Relaxed structures from a DFT study of CH4 adsorbed on bare Cu(100)

They can include metastable forms and reference structures, such as a clean host or a free molecule. Learned potentials proposed many of the starting structures, and made any amorphous part.

A slab (CCu64H4), relaxed in r2SCAN+rVV10 with the first 32 atoms held:
69
Lattice="10.07 0 0 0 10.07 0 0 0 22" pbc="T T F"
Cu 1.259 1.259 5
Cu 3.776 1.259 5
Cu 6.294 1.259 5
Cu 8.811 1.259 5
Cu 1.259 3.776 5
Cu 3.776 3.776 5
Cu 6.294 3.776 5
Cu 8.811 3.776 5
Cu 1.259 6.294 5
Cu 3.776 6.294 5
Cu 6.294 6.294 5
Cu 8.811 6.294 5
Cu 1.259 8.811 5
Cu 3.776 8.811 5
Cu 6.294 8.811 5
Cu 8.811 8.811 5
Cu 0 0 6.78
Cu 2.518 0 6.78
Cu 5.035 0 6.78
Cu 7.553 0 6.78
Cu 0 2.518 6.78
Cu 2.518 2.518 6.78
Cu 5.035 2.518 6.78
Cu 7.553 2.518 6.78
Cu 0 5.035 6.78
Cu 2.518 5.035 6.78
Cu 5.035 5.035 6.78
Cu 7.553 5.035 6.78
Cu 0 7.553 6.78
Cu 2.518 7.553 6.78
Cu 5.035 7.553 6.78
Cu 7.553 7.553 6.78
Cu 1.259 1.258 8.576
Cu 3.777 1.26 8.579
Cu 6.293 1.259 8.578
Cu 8.812 1.258 8.576
Cu 1.258 3.777 8.575
Cu 3.777 3.775 8.579
Cu 6.293 3.776 8.578
Cu 8.812 3.777 8.576
Cu 1.258 6.295 8.576
Cu 3.776 6.294 8.576
Cu 6.295 6.295 8.575
Cu 8.812 6.294 8.577
Cu 1.258 8.811 8.576
Cu 3.776 8.811 8.576
Cu 6.295 8.811 8.575
Cu 8.812 8.811 8.577
Cu 0 0.001 10.313
Cu 7.553 0 10.313
Cu 0 2.518 10.314
Cu 2.512 2.518 10.311
Cu 5.039 2.518 10.32
Cu 7.557 2.518 10.312
Cu 0.001 5.035 10.314
Cu 2.517 5.036 10.312
Cu 5.035 5.039 10.311
Cu 7.552 5.035 10.313
Cu 0 7.553 10.314
Cu 2.518 7.553 10.313
Cu 5.035 7.552 10.314
Cu 7.552 7.553 10.314
Cu 2.517 10.069 10.311
Cu 5.035 10.065 10.311
H 5.333 2.459 12.964
H 3.97 1.36 13.282
H 3.708 3.12 13.261
C 4.407 2.327 13.527
H 4.628 2.373 14.593

A slab (CCu64H4), relaxed in r2SCAN+rVV10 with the first 32 atoms held:
69
Lattice="10.07 0 0 0 10.07 0 0 0 22" pbc="T T F"
Cu 1.259 1.259 5
Cu 3.776 1.259 5
Cu 6.294 1.259 5
Cu 8.811 1.259 5
Cu 1.259 3.776 5
Cu 3.776 3.776 5
Cu 6.294 3.776 5
Cu 8.811 3.776 5
Cu 1.259 6.294 5
Cu 3.776 6.294 5
Cu 6.294 6.294 5
Cu 8.811 6.294 5
Cu 1.259 8.811 5
Cu 3.776 8.811 5
Cu 6.294 8.811 5
Cu 8.811 8.811 5
Cu 0 0 6.78
Cu 2.518 0 6.78
Cu 5.035 0 6.78
Cu 7.553 0 6.78
Cu 0 2.518 6.78
Cu 2.518 2.518 6.78
Cu 5.035 2.518 6.78
Cu 7.553 2.518 6.78
Cu 0 5.035 6.78
Cu 2.518 5.035 6.78
Cu 5.035 5.035 6.78
Cu 7.553 5.035 6.78
Cu 0 7.553 6.78
Cu 2.518 7.553 6.78
Cu 5.035 7.553 6.78
Cu 7.553 7.553 6.78
Cu 1.258 1.258 8.576
Cu 3.776 1.259 8.576
Cu 6.295 1.259 8.575
Cu 8.812 1.258 8.576
Cu 1.258 3.776 8.576
Cu 3.777 3.777 8.579
Cu 6.293 3.777 8.579
Cu 8.812 3.776 8.576
Cu 1.258 6.295 8.575
Cu 3.777 6.294 8.578
Cu 6.293 6.294 8.578
Cu 8.812 6.295 8.575
Cu 1.259 8.812 8.576
Cu 3.776 8.812 8.576
Cu 6.295 8.812 8.576
Cu 8.812 8.812 8.577
Cu 0 0 10.314
Cu 2.518 0 10.314
Cu 5.035 0.001 10.314
Cu 7.552 0 10.314
Cu 0 2.518 10.314
Cu 2.517 2.517 10.312
Cu 5.035 2.513 10.311
Cu 7.553 2.517 10.312
Cu 0 5.035 10.314
Cu 2.513 5.036 10.31
Cu 5.034 5.038 10.318
Cu 7.557 5.036 10.31
Cu 0 7.552 10.314
Cu 2.518 7.553 10.312
Cu 5.035 7.557 10.312
Cu 7.553 7.552 10.313
H 4.405 5.197 13.037
H 6.151 4.893 13.206
H 4.999 3.542 13.306
C 5.159 4.593 13.543
H 5.079 4.744 14.619

A slab (CCu64H4), relaxed in r2SCAN+rVV10 with the first 32 atoms held:
69
Lattice="10.07 0 0 0 10.07 0 0 0 22" pbc="T T F"
Cu 1.259 1.259 5
Cu 3.776 1.259 5
Cu 6.294 1.259 5
Cu 8.811 1.259 5
Cu 1.259 3.776 5
Cu 3.776 3.776 5
Cu 6.294 3.776 5
Cu 8.811 3.776 5
Cu 1.259 6.294 5
Cu 3.776 6.294 5
Cu 6.294 6.294 5
Cu 8.811 6.294 5
Cu 1.259 8.811 5
Cu 3.776 8.811 5
Cu 6.294 8.811 5
Cu 8.811 8.811 5
Cu 0 0 6.78
Cu 2.518 0 6.78
Cu 5.035 0 6.78
Cu 7.553 0 6.78
Cu 0 2.518 6.78
Cu 2.518 2.518 6.78
Cu 5.035 2.518 6.78
Cu 7.553 2.518 6.78
Cu 0 5.035 6.78
Cu 2.518 5.035 6.78
Cu 5.035 5.035 6.78
Cu 7.553 5.035 6.78
Cu 0 7.553 6.78
Cu 2.518 7.553 6.78
Cu 5.035 7.553 6.78
Cu 7.553 7.553 6.78
Cu 1.259 1.259 8.577
Cu 3.776 1.259 8.576
Cu 6.294 1.259 8.576
Cu 8.812 1.259 8.577
Cu 1.258 3.776 8.576
Cu 3.776 3.776 8.577
Cu 6.294 3.776 8.577
Cu 8.812 3.776 8.576
Cu 1.258 6.294 8.575
Cu 3.777 6.294 8.579
Cu 6.293 6.294 8.578
Cu 8.812 6.294 8.576
Cu 1.258 8.812 8.575
Cu 3.776 8.812 8.577
Cu 6.294 8.812 8.577
Cu 8.812 8.812 8.576
Cu 0 0 10.314
Cu 2.518 0 10.314
Cu 5.035 0.002 10.314
Cu 7.552 0 10.314
Cu 0 2.518 10.314
Cu 2.518 2.518 10.314
Cu 5.035 2.517 10.314
Cu 7.552 2.518 10.314
Cu 0 5.035 10.314
Cu 2.515 5.035 10.312
Cu 5.035 5.03 10.313
Cu 7.555 5.034 10.311
Cu 0 7.553 10.314
Cu 2.515 7.554 10.311
Cu 5.035 7.558 10.314
Cu 7.556 7.554 10.31
H 5.448 5.383 13.167
H 4.228 6.678 13.154
H 5.96 7.085 13.192
C 5.204 6.38 13.537
H 5.182 6.369 14.626

A slab (CCu64H4), relaxed in rev-vdW-DF2 with the first 32 atoms held:
69
Lattice="10.204 0 0 0 10.204 0 0 0 22.2926" pbc="T T F"
Cu 1.276 1.276 5.067
Cu 3.826 1.276 5.067
Cu 6.378 1.276 5.067
Cu 8.928 1.276 5.067
Cu 1.276 3.826 5.067
Cu 3.826 3.826 5.067
Cu 6.378 3.826 5.067
Cu 8.928 3.826 5.067
Cu 1.276 6.378 5.067
Cu 3.826 6.378 5.067
Cu 6.378 6.378 5.067
Cu 8.928 6.378 5.067
Cu 1.276 8.928 5.067
Cu 3.826 8.928 5.067
Cu 6.378 8.928 5.067
Cu 8.928 8.928 5.067
Cu 0 0 6.87
Cu 2.551 0 6.87
Cu 5.102 0 6.87
Cu 7.653 0 6.87
Cu 0 2.551 6.87
Cu 2.551 2.551 6.87
Cu 5.102 2.551 6.87
Cu 7.653 2.551 6.87
Cu 0 5.102 6.87
Cu 2.551 5.102 6.87
Cu 5.102 5.102 6.87
Cu 7.653 5.102 6.87
Cu 0 7.653 6.87
Cu 2.551 7.653 6.87
Cu 5.102 7.653 6.87
Cu 7.653 7.653 6.87
Cu 1.275 1.276 8.685
Cu 3.827 1.276 8.686
Cu 6.378 1.276 8.686
Cu 8.929 1.276 8.686
Cu 1.275 3.827 8.685
Cu 3.826 3.828 8.686
Cu 6.378 3.828 8.685
Cu 8.929 3.827 8.686
Cu 1.276 6.378 8.686
Cu 3.827 6.378 8.686
Cu 6.378 6.378 8.685
Cu 8.929 6.378 8.686
Cu 1.275 8.928 8.685
Cu 3.826 8.928 8.686
Cu 6.378 8.928 8.685
Cu 8.929 8.928 8.686
Cu 0 0 10.447
Cu 2.55 0 10.444
Cu 7.654 0 10.446
Cu 0.001 2.551 10.447
Cu 2.55 2.552 10.444
Cu 5.103 2.554 10.443
Cu 7.654 2.552 10.445
Cu 0 5.102 10.447
Cu 2.551 5.102 10.447
Cu 5.102 5.103 10.447
Cu 7.653 5.102 10.447
Cu 0 7.653 10.447
Cu 2.551 7.653 10.447
Cu 5.102 7.653 10.447
Cu 7.653 7.653 10.447
Cu 5.103 10.201 10.443
H 4.904 0.288 13.502
H 5.484 1.983 13.476
H 3.733 1.636 13.641
C 4.742 1.297 13.906
H 4.851 1.277 14.997

A slab (CCu64H4), relaxed in vdW-DF2 with the first 32 atoms held:
69
Lattice="10.6168 0 0 0 10.6168 0 0 0 23.1946" pbc="T T F"
Cu 1.327 1.327 5.271
Cu 3.981 1.327 5.271
Cu 6.636 1.327 5.271
Cu 9.289 1.327 5.271
Cu 1.327 3.981 5.271
Cu 3.981 3.981 5.271
Cu 6.636 3.981 5.271
Cu 9.289 3.981 5.271
Cu 1.327 6.636 5.271
Cu 3.981 6.636 5.271
Cu 6.636 6.636 5.271
Cu 9.289 6.636 5.271
Cu 1.327 9.289 5.271
Cu 3.981 9.289 5.271
Cu 6.636 9.289 5.271
Cu 9.289 9.289 5.271
Cu 0 0 7.148
Cu 2.655 0 7.148
Cu 5.308 0 7.148
Cu 7.963 0 7.148
Cu 0 2.655 7.148
Cu 2.655 2.655 7.148
Cu 5.308 2.655 7.148
Cu 7.963 2.655 7.148
Cu 0 5.308 7.148
Cu 2.655 5.308 7.148
Cu 5.308 5.308 7.148
Cu 7.963 5.308 7.148
Cu 0 7.963 7.148
Cu 2.655 7.963 7.148
Cu 5.308 7.963 7.148
Cu 7.963 7.963 7.148
Cu 1.326 1.326 9.033
Cu 3.982 1.327 9.034
Cu 6.637 1.327 9.033
Cu 9.29 1.327 9.034
Cu 1.326 3.983 9.033
Cu 3.982 3.982 9.034
Cu 6.637 3.983 9.033
Cu 9.29 3.982 9.034
Cu 1.327 6.636 9.034
Cu 3.982 6.636 9.034
Cu 6.636 6.636 9.034
Cu 9.29 6.636 9.034
Cu 1.326 9.289 9.034
Cu 3.982 9.289 9.034
Cu 6.636 9.289 9.034
Cu 9.29 9.29 9.034
Cu 2.65 2.656 10.848
Cu 5.312 2.656 10.849
Cu 0 0 10.856
Cu 2.654 -0.001 10.853
Cu 5.309 -0.001 10.854
Cu 7.962 0 10.856
Cu -0.001 2.655 10.856
Cu 7.963 2.655 10.856
Cu 0 5.309 10.856
Cu 2.654 5.31 10.854
Cu 5.309 5.31 10.855
Cu 7.962 5.309 10.856
Cu 0 7.963 10.856
Cu 2.654 7.963 10.856
Cu 5.309 7.963 10.856
Cu 7.963 7.963 10.856
H 2.983 2.649 14.002
H 4.756 2.792 14.024
H 3.99 1.195 14.201
C 3.902 2.256 14.439
H 3.877 2.389 15.52
